Relaxed structures from a DFT study of these cases:
- tricarbonyl(1,3-cyclohexadiene)ruthenium adsorbed on a full inhibitor layer of butanethiol (bound by BuSH → C4H9S* + ½ H2; 5.7 per nm²) on bare Ru(0001)
- the reaction Ru(chd)(CO)3 → Ru(chd)(CO)2* + CO* (Ru(chd)(CO)3 = tricarbonyl(1,3-cyclohexadiene)ruthenium) at a full inhibitor layer of butanethiol (bound by BuSH → C4H9S* + ½ H2; 5.7 per nm²) on bare Ru(0001)
- the reaction Ru(chd)(CO)3 → C9H7O3Ru* + H* (by C-H scission; Ru(chd)(CO)3 = tricarbonyl(1,3-cyclohexadiene)ruthenium) at a full inhibitor layer of butanethiol (bound by BuSH → C4H9S* + ½ H2; 5.7 per nm²) on bare Ru(0001)
- the reaction [C4H9S]* + Ru(chd)(CO)3 → [C4H9S]Ru(chd)(CO)2* + CO (Ru(chd)(CO)3 = tricarbonyl(1,3-cyclohexadiene)ruthenium) at a full inhibitor layer of butanethiol (bound by BuSH → C4H9S* + ½ H2; 5.7 per nm²) on bare Ru(0001)
- tricarbonyl(1,3-cyclohexadiene)ruthenium adsorbed on a full inhibitor layer of butanethiol (bound by BuSH → C4H9S* + ½ H2; 5.7 per nm²), less one molecule per cell, on bare Ru(0001)
- the reaction Ru(chd)(CO)3 → C9H7O3Ru* + H* (by C-H scission; Ru(chd)(CO)3 = tricarbonyl(1,3-cyclohexadiene)ruthenium) at a full inhibitor layer of butanethiol (bound by BuSH → C4H9S* + ½ H2; 5.7 per nm²), less one molecule per cell, on bare Ru(0001)
- the reaction Ru(chd)(CO)3 → Ru(chd)(CO)2* + CO* (Ru(chd)(CO)3 = tricarbonyl(1,3-cyclohexadiene)ruthenium) at a full inhibitor layer of butanethiol (bound by BuSH → C4H9S* + ½ H2; 5.7 per nm²), less one molecule per cell, on bare Ru(0001)
- the reaction [C4H9S]* + Ru(chd)(CO)3 → [C4H9S]Ru(chd)(CO)2* + CO (Ru(chd)(CO)3 = tricarbonyl(1,3-cyclohexadiene)ruthenium) at a full inhibitor layer of butanethiol (bound by BuSH → C4H9S* + ½ H2; 5.7 per nm²), less one molecule per cell, on bare Ru(0001)

They can include metastable forms and reference structures, such as a clean host or a free molecule. Learned potentials proposed many of the starting structures, and made any amorphous part.

A slab (C45H89O3Ru101S9), relaxed in r2SCAN+rVV10 with the first 50 atoms held:
247
Lattice="13.485 0 0 -6.7425 11.6784 0 0 0 32.5" pbc="T T F"
Ru 0 1.557 6
Ru 2.697 1.557 6
Ru 5.394 1.557 6
Ru 8.091 1.557 6
Ru 10.788 1.557 6
Ru -1.349 3.893 6
Ru 1.348 3.893 6
Ru 4.045 3.893 6
Ru 6.742 3.893 6
Ru 9.439 3.893 6
Ru -2.697 6.229 6
Ru 0 6.229 6
Ru 2.697 6.229 6
Ru 5.394 6.229 6
Ru 8.091 6.229 6
Ru -4.046 8.564 6
Ru -1.349 8.564 6
Ru 1.348 8.564 6
Ru 4.045 8.564 6
Ru 6.742 8.564 6
Ru -5.394 10.9 6
Ru -2.697 10.9 6
Ru 0 10.9 6
Ru 2.697 10.9 6
Ru 5.394 10.9 6
Ru 1.348 0.779 8.126
Ru 4.045 0.779 8.126
Ru 6.742 0.779 8.126
Ru 9.439 0.779 8.126
Ru 12.136 0.779 8.126
Ru 0 3.114 8.126
Ru 2.697 3.114 8.126
Ru 5.394 3.114 8.126
Ru 8.091 3.114 8.126
Ru 10.788 3.114 8.126
Ru -1.349 5.45 8.126
Ru 1.348 5.45 8.126
Ru 4.045 5.45 8.126
Ru 6.742 5.45 8.126
Ru 9.439 5.45 8.126
Ru -2.697 7.786 8.126
Ru 0 7.786 8.126
Ru 2.697 7.786 8.126
Ru 5.394 7.786 8.126
Ru 8.091 7.786 8.126
Ru -4.046 10.121 8.126
Ru -1.349 10.121 8.126
Ru 1.348 10.121 8.126
Ru 4.045 10.121 8.126
Ru 6.742 10.121 8.126
Ru 5.38 1.532 10.249
Ru -0.003 1.558 10.223
Ru 2.703 1.56 10.231
Ru -1.349 3.89 10.219
Ru 4.039 3.898 10.238
Ru 6.743 3.887 10.228
Ru 9.439 3.89 10.236
Ru -2.693 6.23 10.215
Ru 0.01 6.221 10.222
Ru 2.69 6.224 10.223
Ru 5.403 6.227 10.208
Ru 8.092 6.233 10.217
Ru -4.054 8.589 10.244
Ru 1.342 8.554 10.236
Ru 4.049 8.56 10.231
Ru 6.738 8.575 10.232
Ru -5.405 10.886 10.244
Ru -2.681 10.902 10.239
Ru -0.02 10.894 10.24
Ru 2.69 10.919 10.234
Ru 8.105 1.539 10.304
Ru 10.762 1.552 10.256
Ru 1.358 3.908 10.253
Ru -1.326 8.594 10.262
Ru 5.396 10.898 10.27
Ru 1.348 0.798 12.269
Ru 12.198 0.804 12.302
Ru 0.01 3.121 12.29
Ru 2.742 3.061 12.313
Ru 5.424 3.15 12.298
Ru 8.099 3.143 12.306
Ru 10.796 3.125 12.288
Ru -1.355 5.451 12.286
Ru 4.032 5.499 12.282
Ru 6.729 5.467 12.269
Ru 9.464 5.496 12.275
Ru -2.691 7.757 12.272
Ru 0.023 7.826 12.327
Ru 2.677 7.767 12.27
Ru 5.398 7.787 12.281
Ru 8.095 7.766 12.294
Ru -4.079 10.097 12.316
Ru 1.334 10.109 12.325
Ru 4.011 10.091 12.29
Ru 4.031 0.779 12.4
Ru 6.748 0.794 12.383
Ru 9.46 0.866 12.628
Ru 1.374 5.46 12.569
Ru -1.361 10.077 12.638
Ru 6.7 10.077 12.582
S -0.176 4.597 14.038
S -3.959 7.003 14.039
C -0.389 8.851 13.975
C -2.787 10.589 14.017
S 0.054 0.131 14.087
S 6.668 4.104 14.079
S 2.675 10.694 14.056
C 6.754 0.914 14.333
S 10.555 2.138 14.328
S 2.938 5.496 14.307
S 5.701 8.802 14.302
S 3.688 2.175 14.35
O -3.86 10.096 14.459
Ru 4.959 0.261 14.932
H 3.708 7.607 15.219
O -0.245 8.734 15.158
O 7.239 1.443 15.293
H 1.449 2.346 15.256
H 9.255 3.925 15.296
H 7.124 7.102 15.277
H 1.941 7.478 15.296
C 2.877 6.94 15.461
C 2.377 1.916 15.635
H 5.568 5.542 15.597
C 6.822 8.102 15.585
H 7.707 8.742 15.603
H 5.16 11.091 15.601
C 12.74 0.098 15.745
H 2.241 0.838 15.71
C 9.661 2.999 15.691
H 4.955 3.882 15.691
C 5.858 4.496 15.699
H -2.974 5.615 15.651
C 9.724 6.361 15.744
H 12.336 1.109 15.831
C 0.132 4.53 15.841
H 8.827 2.352 15.927
H 1.195 4.306 15.926
H 8.787 5.838 15.94
H 1.735 9.653 15.942
C 2.629 10.277 15.867
H 3.507 9.632 15.978
H -0.439 3.665 16.184
H -2.028 9.625 16.246
H -1.248 6.104 16.306
H 0.395 6.621 16.264
H 0.094 10.787 16.435
C -0.24 5.795 16.581
H 8.557 0.4 16.717
H 3.052 3.631 16.71
H -2.485 7.819 16.658
C -2.009 10.584 16.739
H -2.356 4.107 16.839
C -3.469 7.376 16.828
H -4.188 8.193 16.776
H 7.28 10.42 16.831
H 10.296 0.269 16.882
C 2.876 2.57 16.914
H 7.071 3.211 16.901
C 10.551 3.184 16.915
C 6.691 4.232 16.934
C 2.982 6.382 16.875
H 5.319 7.295 16.87
C 6.05 8.104 16.894
C -0.789 11.228 16.874
C 2.622 11.378 16.918
C 6.843 11.413 16.944
H 0.93 0.428 17.02
H 11.284 2.371 16.971
H 7.561 4.894 16.952
H 2.201 5.64 17.029
H 3.92 5.831 16.974
H 5.473 9.032 16.965
H 3.855 2.145 17.165
H 2.985 0.031 17.3
C -3.131 10.913 17.699
H 6.939 1.272 17.812
H 1.971 8.019 17.801
H 3.7 8.156 17.821
H -3.789 10.047 17.802
C 6.104 0.587 17.886
H 0.955 2.806 17.887
C 2.887 7.445 17.955
C 1.96 2.44 18.127
C -0.166 5.599 18.094
H 7.486 7.037 18.059
C 6.927 7.971 18.124
H 7.67 8.772 18.095
H 12.244 0.791 18.245
H 9.144 2.265 18.22
C 9.737 3.182 18.204
H 5.008 3.772 18.179
H 9.018 3.998 18.177
C 5.875 4.436 18.209
H 5.481 5.456 18.221
C -3.512 6.698 18.201
H 5.214 10.751 18.185
C 6.011 11.499 18.224
H -2.677 6 18.268
H 9.08 6.071 18.265
H -1.082 7.546 18.319
H 1.485 10.205 18.318
C 2.444 10.735 18.3
H 1.846 1.388 18.38
H -0.91 4.852 18.385
H 0.795 5.159 18.373
H 3.211 9.969 18.429
C 5.268 0.65 18.934
C -0.391 6.902 18.858
H 0.526 7.47 18.975
H 2.715 4.215 19.123
C -2.603 11.349 19.069
C 2.508 3.168 19.346
H -2.657 8.346 19.337
C 2.94 6.9 19.376
C -3.489 7.645 19.394
H 10.201 0.549 19.511
H 8.442 0.72 19.496
H 11.393 2.575 19.484
H 7.083 3.191 19.519
C 10.558 3.283 19.482
C 6.65 4.194 19.497
H 3.81 6.257 19.52
C 6.182 8.014 19.45
H -4.403 8.233 19.459
H 5.482 8.851 19.494
H -6.003 10.475 19.465
C 6.808 11.332 19.515
C 2.517 11.677 19.493
H 10.976 4.282 19.617
H 7.469 4.909 19.616
H 2.063 6.304 19.623
H 5.614 7.1 19.615
H -2.241 10.473 19.629
H 3.326 0.09 19.669
H 0.67 0.536 19.729
H 5.432 1.377 19.723
H 3.446 2.715 19.676
H -0.797 6.725 19.855
H 3.004 7.711 20.106
H 1.805 3.136 20.182
H -3.388 7.088 20.329
H 6.876 8.119 20.288
H 9.942 3.067 20.359
H 5.997 4.296 20.368
H 2.448 11.107 20.423
H 6.142 11.18 20.367

A slab (C36H81Ru100S9), relaxed in r2SCAN+rVV10 with the first 50 atoms held:
226
Lattice="13.485 0 0 -6.7425 11.6784 0 0 0 27.5" pbc="T T F"
Ru 0 1.557 6
Ru 2.697 1.557 6
Ru 5.394 1.557 6
Ru 8.091 1.557 6
Ru 10.788 1.557 6
Ru -1.349 3.893 6
Ru 1.348 3.893 6
Ru 4.045 3.893 6
Ru 6.742 3.893 6
Ru 9.439 3.893 6
Ru -2.697 6.229 6
Ru 0 6.229 6
Ru 2.697 6.229 6
Ru 5.394 6.229 6
Ru 8.091 6.229 6
Ru -4.046 8.564 6
Ru -1.349 8.564 6
Ru 1.348 8.564 6
Ru 4.045 8.564 6
Ru 6.742 8.564 6
Ru -5.394 10.9 6
Ru -2.697 10.9 6
Ru 0 10.9 6
Ru 2.697 10.9 6
Ru 5.394 10.9 6
Ru 1.348 0.779 8.126
Ru 4.045 0.779 8.126
Ru 6.742 0.779 8.126
Ru 9.439 0.779 8.126
Ru 12.136 0.779 8.126
Ru 0 3.114 8.126
Ru 2.697 3.114 8.126
Ru 5.394 3.114 8.126
Ru 8.091 3.114 8.126
Ru 10.788 3.114 8.126
Ru -1.349 5.45 8.126
Ru 1.348 5.45 8.126
Ru 4.045 5.45 8.126
Ru 6.742 5.45 8.126
Ru 9.439 5.45 8.126
Ru -2.697 7.786 8.126
Ru 0 7.786 8.126
Ru 2.697 7.786 8.126
Ru 5.394 7.786 8.126
Ru 8.091 7.786 8.126
Ru -4.046 10.121 8.126
Ru -1.349 10.121 8.126
Ru 1.348 10.121 8.126
Ru 4.045 10.121 8.126
Ru 6.742 10.121 8.126
Ru 0.001 1.547 10.223
Ru 5.391 1.553 10.244
Ru 10.763 1.551 10.247
Ru -1.349 3.894 10.218
Ru 6.739 3.896 10.235
Ru 9.436 3.891 10.236
Ru -2.696 6.235 10.223
Ru 2.687 6.222 10.235
Ru 5.4 6.229 10.221
Ru 8.09 6.242 10.229
Ru -1.334 8.573 10.222
Ru 1.343 8.551 10.246
Ru 4.044 8.561 10.247
Ru 6.739 8.582 10.249
Ru -2.695 10.891 10.237
Ru -0.012 10.913 10.248
Ru 2.693 10.911 10.228
Ru 8.095 1.54 10.286
Ru 2.706 1.552 10.252
Ru 1.354 3.906 10.251
Ru 4.031 3.898 10.256
Ru 0.007 6.232 10.256
Ru -4.054 8.585 10.251
Ru -5.4 10.887 10.259
Ru 5.392 10.896 10.276
Ru 6.706 0.746 12.3
Ru 1.36 0.771 12.308
Ru 12.189 0.798 12.301
Ru 2.719 3.041 12.342
Ru -0.004 3.128 12.272
Ru 5.427 3.142 12.306
Ru 8.096 3.135 12.301
Ru 10.784 3.108 12.286
Ru -1.368 5.451 12.296
Ru 4.027 5.511 12.304
Ru 6.724 5.46 12.281
Ru 9.463 5.48 12.281
Ru -2.685 7.804 12.306
Ru -0.012 7.837 12.287
Ru 2.653 7.767 12.279
Ru 5.417 7.787 12.305
Ru 8.111 7.812 12.313
Ru -4.003 10.133 12.303
Ru -1.376 10.114 12.285
Ru 1.268 10.086 12.326
Ru 4.013 10.086 12.311
Ru 4.068 0.786 12.355
Ru 9.403 0.855 12.597
Ru 1.344 5.456 12.577
Ru 6.709 10.087 12.648
S -3.9 6.956 14.038
S 2.594 10.71 13.998
S -0.03 0.19 14.146
S 6.626 4.087 14.105
S -0.168 4.513 14.072
S 3.766 2.075 14.265
S 10.396 2.147 14.317
S 2.878 5.667 14.312
S 5.796 8.726 14.373
H 3.356 7.943 15.113
H 1.636 7.502 15.278
H 9.66 4.157 15.416
H 7.273 7.074 15.378
C 2.664 7.152 15.416
H 5.582 5.697 15.51
H 7.926 8.712 15.477
H 1.882 1.364 15.618
H 8.473 2.87 15.615
H 4.811 4.106 15.642
H -2.383 6.069 15.604
C 7.026 8.11 15.615
H -1.902 8.499 15.614
H 3.236 0.226 15.718
H 11.817 0.797 15.708
C 2.961 1.285 15.737
C 9.536 3.098 15.65
H 1.407 3.822 15.702
C 0.316 3.901 15.742
C 5.768 4.632 15.656
C -3.19 6.795 15.721
H 5.363 10.721 15.707
C 12.586 0.022 15.773
H -0.12 2.899 15.788
C 2.412 10.773 15.817
H 0.272 10.986 15.901
H 7.888 0.825 15.97
H 2.434 9.726 16.122
H 3.314 11.262 16.191
C -2.683 8.107 16.277
H -3.487 8.852 16.272
C 1.164 11.465 16.321
H 9.509 6.366 16.35
H 0.21 5.801 16.736
H -1.259 4.85 16.846
C 2.931 6.681 16.838
H 4.577 2.018 16.94
H 11.269 2.798 16.888
C 6.553 4.343 16.916
C -0.167 4.781 16.874
H 7.526 4.845 16.874
H 3.975 6.373 16.914
C -0.081 0.175 17.035
C 3.481 1.992 16.98
C 10.179 2.694 16.968
H 3.157 3.041 16.956
H 6.762 3.269 16.966
H 2.349 5.773 17.031
C 6.472 8.263 17.019
H 0.386 1.163 17.054
H 9.994 1.626 17.129
H 5.593 7.624 17.145
H -6.006 11.123 17.074
H 6.117 9.285 17.162
H -1.282 7.26 17.664
C -2.146 7.93 17.693
H 3.208 8.618 17.747
H -1.046 9.778 17.662
H 7.899 6.933 17.942
C 2.624 7.708 17.921
H 1.568 8.001 17.853
C 1.145 11.414 17.85
H 8.37 8.619 17.953
H 5.799 0.282 18.066
H 9.935 4.528 18.074
H 5.602 5.849 18.109
C 7.513 7.949 18.09
H 8.855 0.082 18.234
H 11.696 0.768 18.194
H 6.921 1.626 18.241
H 8.6 3.409 18.229
C 9.687 3.464 18.186
C 0.258 4.241 18.235
H 4.812 4.294 18.173
C 5.794 4.776 18.17
H 1.058 10.371 18.172
C 12.506 0.038 18.269
H 3.363 0.305 18.306
H 1.95 1.331 18.338
C 3.039 1.352 18.291
H -0.124 3.218 18.343
H 1.351 4.157 18.273
H -2.898 7.432 18.316
C -1.748 9.256 18.314
H 5.28 10.733 18.265
H -2.621 9.903 18.44
C 6.775 0.567 18.464
H 0.151 6.121 19.311
C 2.932 7.174 19.315
H -1.277 9.134 19.292
C -0.242 5.104 19.386
H -1.332 5.175 19.374
H 4.002 6.987 19.429
C 3.575 2.076 19.519
H 4.666 2.112 19.514
C 10.26 2.924 19.49
H 11.352 2.924 19.482
C 6.513 4.485 19.481
H 7.463 5.021 19.541
H 2.415 6.23 19.5
C 6.976 8.091 19.508
C 13.245 0.244 19.585
H 6.738 0.456 19.55
H 3.213 3.108 19.555
H 6.726 3.42 19.6
H 0.128 1.269 19.677
H 9.933 1.893 19.656
H 6.189 7.362 19.707
H 6.553 9.085 19.67
H -6.118 11.259 19.666
H 2.633 7.879 20.094
H 9.933 3.516 20.347
H 5.903 4.794 20.334
H 7.762 7.937 20.251
H 12.591 0.051 20.438
H 3.26 1.583 20.441
H 0.058 4.699 20.354

A slab (C41H80O3Ru101S8), relaxed in r2SCAN+rVV10 with the first 50 atoms held:
233
Lattice="13.485 0 0 -6.7425 11.6784 0 0 0 32.5" pbc="T T F"
Ru 0 1.557 6
Ru 2.697 1.557 6
Ru 5.394 1.557 6
Ru 8.091 1.557 6
Ru 10.788 1.557 6
Ru -1.349 3.893 6
Ru 1.348 3.893 6
Ru 4.045 3.893 6
Ru 6.742 3.893 6
Ru 9.439 3.893 6
Ru -2.697 6.229 6
Ru 0 6.229 6
Ru 2.697 6.229 6
Ru 5.394 6.229 6
Ru 8.091 6.229 6
Ru -4.046 8.564 6
Ru -1.349 8.564 6
Ru 1.348 8.564 6
Ru 4.045 8.564 6
Ru 6.742 8.564 6
Ru -5.394 10.9 6
Ru -2.697 10.9 6
Ru 0 10.9 6
Ru 2.697 10.9 6
Ru 5.394 10.9 6
Ru 1.348 0.779 8.126
Ru 4.045 0.779 8.126
Ru 6.742 0.779 8.126
Ru 9.439 0.779 8.126
Ru 12.136 0.779 8.126
Ru 0 3.114 8.126
Ru 2.697 3.114 8.126
Ru 5.394 3.114 8.126
Ru 8.091 3.114 8.126
Ru 10.788 3.114 8.126
Ru -1.349 5.45 8.126
Ru 1.348 5.45 8.126
Ru 4.045 5.45 8.126
Ru 6.742 5.45 8.126
Ru 9.439 5.45 8.126
Ru -2.697 7.786 8.126
Ru 0 7.786 8.126
Ru 2.697 7.786 8.126
Ru 5.394 7.786 8.126
Ru 8.091 7.786 8.126
Ru -4.046 10.121 8.126
Ru -1.349 10.121 8.126
Ru 1.348 10.121 8.126
Ru 4.045 10.121 8.126
Ru 6.742 10.121 8.126
Ru 0.011 1.546 10.248
Ru 5.387 1.554 10.241
Ru 8.09 1.552 10.249
Ru 10.789 1.558 10.23
Ru 6.738 3.896 10.247
Ru -2.699 6.239 10.231
Ru -0.007 6.224 10.236
Ru 5.401 6.237 10.244
Ru 8.092 6.231 10.245
Ru -4.045 8.569 10.232
Ru -1.351 8.556 10.246
Ru 4.051 8.563 10.235
Ru 0.004 10.907 10.25
Ru 2.704 10.908 10.242
Ru 2.684 1.563 10.26
Ru -1.36 3.89 10.251
Ru 1.357 3.888 10.251
Ru 4.041 3.889 10.254
Ru 9.444 3.895 10.255
Ru 2.699 6.233 10.266
Ru 1.358 8.556 10.256
Ru 6.74 8.567 10.252
Ru -5.386 10.906 10.267
Ru -2.707 10.899 10.255
Ru 5.398 10.902 10.255
Ru 1.346 0.778 12.309
Ru 4.032 0.773 12.314
Ru 6.774 0.776 12.323
Ru 9.425 0.758 12.323
Ru 12.185 0.75 12.342
Ru 0.007 3.121 12.319
Ru 5.4 3.1 12.312
Ru 10.791 3.111 12.32
Ru 8.084 3.158 12.306
Ru -1.337 5.444 12.307
Ru 4.05 5.416 12.311
Ru 9.418 5.43 12.326
Ru 1.332 5.476 12.299
Ru 6.746 5.468 12.274
Ru -2.694 7.759 12.315
Ru 0.006 7.792 12.323
Ru 2.707 7.773 12.336
Ru 5.433 7.771 12.341
Ru 8.079 7.783 12.313
Ru -1.341 10.121 12.306
Ru 1.335 10.126 12.314
Ru 4.054 10.118 12.312
Ru 6.751 10.163 12.293
Ru 2.688 3.142 12.36
Ru -4.056 10.167 12.352
S 10.792 1.509 14.003
S -4.053 8.516 14.014
S 4.091 8.594 14.036
S 5.368 1.506 14.054
S -0.148 4.597 14.108
S 0.025 9.318 14.051
S 3.582 4.314 14.309
S 8.56 4.392 14.276
H 6.229 4.588 14.947
H 7.005 6.181 14.906
H 2.041 6.056 15.11
C 7.137 5.137 15.214
H -2.162 4.257 15.351
H 3.476 1.572 15.48
C 2.856 5.476 15.546
H 5.814 10.404 15.46
H 4.444 0.11 15.742
C 4.489 1.2 15.655
C -1.145 4.509 15.659
H 3.693 6.155 15.732
C 10.854 1.185 15.813
H -1.527 6.61 15.785
C -4.296 8.068 15.786
C 4.24 8.997 15.841
H 10.717 0.105 15.893
H -3.688 7.173 15.94
H 8.138 7.786 15.871
C 0.36 9.221 15.855
H 1.203 8.532 15.963
H 6.363 8.839 16.016
H 3.418 9.691 16.04
H -0.1 11.298 15.999
H 11.874 1.429 16.123
H 1.603 10.953 16.109
H 8.811 1.697 16.244
H -0.723 3.69 16.249
C 5.592 9.601 16.175
H -0.527 8.757 16.297
C -1.075 5.825 16.404
H 4.05 8.071 16.388
H -4.46 10.105 16.44
C 0.618 10.6 16.436
H 9.935 3.019 16.454
H -0.025 6.109 16.536
C 9.814 1.944 16.612
H 5.118 2.943 16.72
H 1.491 4.265 16.686
C 7.406 5.022 16.704
H -2.88 9.393 16.724
C 2.449 4.777 16.829
C -3.957 9.182 16.753
C 5.125 1.857 16.86
H 6.177 1.562 16.952
H 7.544 3.967 16.964
H 8.346 5.528 16.957
H 3.175 3.993 17.075
H 6.07 6.633 17.187
H 5.351 5.047 17.327
C 6.269 5.61 17.53
H -2.832 5.641 17.647
C 5.673 10.143 17.606
H 1.732 6.607 17.71
H 6.671 10.572 17.75
H 4.973 10.978 17.718
C -1.747 5.744 17.772
H 3.3 1.712 17.986
C 2.365 5.759 17.995
C 0.509 10.631 17.96
C 4.361 1.472 18.125
C 9.938 1.626 18.099
O 0.422 1.949 18.061
H 8.005 8.635 18.146
H 4.411 0.385 18.244
H 3.362 6.178 18.177
H -1.704 7.88 18.159
C -4.4 8.799 18.162
H -0.501 10.314 18.25
H 9.75 0.559 18.265
H -1.419 4.826 18.275
H 0.611 11.667 18.298
H 10.972 1.802 18.416
H -3.953 7.839 18.44
H 1.425 8.709 18.412
H 2.554 10.061 18.39
H 6.053 8.247 18.602
H 7.961 2.313 18.65
C -1.423 6.945 18.651
H 4.369 8.744 18.657
C 5.397 9.112 18.696
C 1.54 9.764 18.67
H 9.223 3.52 18.874
H -0.351 6.994 18.856
H -4.481 10.82 18.924
C 8.999 2.455 18.962
C 6.569 5.605 19.023
H 0.805 4.771 19.131
C 0.097 1.99 19.16
H 7.441 6.226 19.247
C -4.059 9.85 19.205
H 4.782 3.239 19.312
C 1.831 5.119 19.268
H -2.977 9.977 19.303
C 4.882 2.152 19.382
H 6.789 4.594 19.372
H 5.94 1.93 19.543
H 2.436 4.249 19.541
H 5.728 5.987 19.608
H -1.946 6.902 19.608
H 5.552 9.54 19.688
H 1.46 9.852 19.755
H 9.072 2.181 20.018
H 1.839 5.815 20.11
H -4.454 9.579 20.187
H 4.342 1.817 20.27
H 1.892 0.235 20.882
C 11.756 0.618 20.945
C -1.595 3.484 20.868
O -2.316 4.375 20.867
Ru -0.405 1.991 21.009
O 4.215 11.474 20.974
H 2.403 2.661 21.248
C 1.33 0.757 21.649
C 1.634 2.149 21.813
H 7.247 10.672 22.525
C 0.752 2.856 22.66
H 0.819 3.932 22.77
C -5.781 11.605 22.859
C -0.305 2.069 23.226
H -4.866 11.325 23.395
H -1.084 2.617 23.749
C 0.009 0.697 23.786
H 12.562 0.145 23.924
H 0.45 0.809 24.783
